Relaxed surfaces of Co9Al5Te2Pd2 (I4/mmm)

Miller indices refer to the conventional cell with roughly a = 4.0 Å, c = 29.0 Å. A slab's termination, or an adsorbate's site, needn't be the most stable one. Unless it was free, the lattice is the bulk crystal's, which may come from another functional.

A (001) slab (10 Al, 18 Co, 4 Pd and 4 Te atoms), relaxed in r2SCAN:
36
Lattice="4.0564 0 0 0 4.0564 0 0 0 40.6928" pbc="T T F"
Te 2.028 2.028 7.114
Pd 0 0 7.19
Co 2.028 0 8.851
Co 0 2.028 8.851
Al 0 0 10.221
Al 2.028 2.028 10.269
Co 2.028 0 11.683
Co 0 2.028 11.683
Al 0 0 13.039
Co 2.028 2.028 13.038
Co 2.028 0 14.394
Co 0 2.028 14.394
Al 2.028 2.028 15.803
Al 0 0 15.865
Co 2.028 0 17.223
Co 0 2.028 17.223
Te 2.028 2.028 18.912
Pd 0 0 18.956
Pd 2.028 2.028 21.737
Te 0 0 21.781
Co 2.028 0 23.47
Co 0 2.028 23.47
Al 2.028 2.028 24.828
Al 0 0 24.889
Co 2.028 0 26.299
Co 0 2.028 26.299
Co 0 0 27.655
Al 2.028 2.028 27.654
Co 2.028 0 29.009
Co 0 2.028 29.009
Al 0 0 30.424
Al 2.028 2.028 30.471
Co 2.028 0 31.842
Co 0 2.028 31.842
Pd 2.028 2.028 33.503
Te 0 0 33.579

A (001) slab with F added as an adsorbate (20 Al, 36 Co, 1 F, 8 Pd and 8 Te atoms, net moment 0.5 μB), relaxed in r2SCAN with the first 60 atoms held:
73
Lattice="4.0564 4.0564 0 -4.0564 4.0564 0 0 0 40.6928" pbc="T T F"
Pd 0 0 5.94
Te -2.028 2.028 5.864
Te 2.028 2.028 5.864
Pd 0 4.056 5.94
Co 0 2.028 7.601
Co -2.028 4.056 7.601
Co 2.028 4.056 7.601
Co 0 6.085 7.601
Al 0 0 8.971
Al -2.028 2.028 9.019
Al 2.028 2.028 9.019
Al 0 4.056 8.971
Co 0 2.028 10.433
Co -2.028 4.056 10.433
Co 2.028 4.056 10.433
Co 0 6.085 10.433
Al 0 0 11.789
Co -2.028 2.028 11.788
Co 2.028 2.028 11.788
Al 0 4.056 11.789
Co 0 2.028 13.144
Co -2.028 4.056 13.144
Co 2.028 4.056 13.144
Co 0 6.085 13.144
Al 0 0 14.615
Al -2.028 2.028 14.553
Al 2.028 2.028 14.553
Al 0 4.056 14.615
Co 0 2.028 15.973
Co -2.028 4.056 15.973
Co 2.028 4.056 15.973
Co 0 6.085 15.973
Pd 0 0 17.706
Te -2.028 2.028 17.662
Te 2.028 2.028 17.662
Pd 0 4.056 17.706
Te 0 0 20.531
Pd -2.028 2.028 20.487
Pd 2.028 2.028 20.487
Te 0 4.056 20.531
Co 0 2.028 22.22
Co -2.028 4.056 22.22
Co 2.028 4.056 22.22
Co 0 6.085 22.22
Al 0 0 23.639
Al -2.028 2.028 23.578
Al 2.028 2.028 23.578
Al 0 4.056 23.639
Co 0 2.028 25.049
Co -2.028 4.056 25.049
Co 2.028 4.056 25.049
Co 0 6.085 25.049
Co 0 0 26.405
Al -2.028 2.028 26.404
Al 2.028 2.028 26.404
Co 0 4.056 26.405
Co 0 2.028 27.759
Co -2.028 4.056 27.759
Co 2.028 4.056 27.759
Co 0 6.085 27.759
Al 0.005 0.005 29.177
Al 2.028 2.028 29.183
Al 0.02 4.076 29.169
Al 2.013 6.069 29.262
Co 0.047 2.069 30.561
Co 2.062 3.96 30.631
Co -1.987 4.104 30.561
Co -0.097 6.118 30.631
Pd 2.008 6.064 32.183
Te 0.042 0.042 32.282
Te -0.01 4.046 32.317
Pd 1.924 1.924 32.393
F 2.959 2.959 33.965
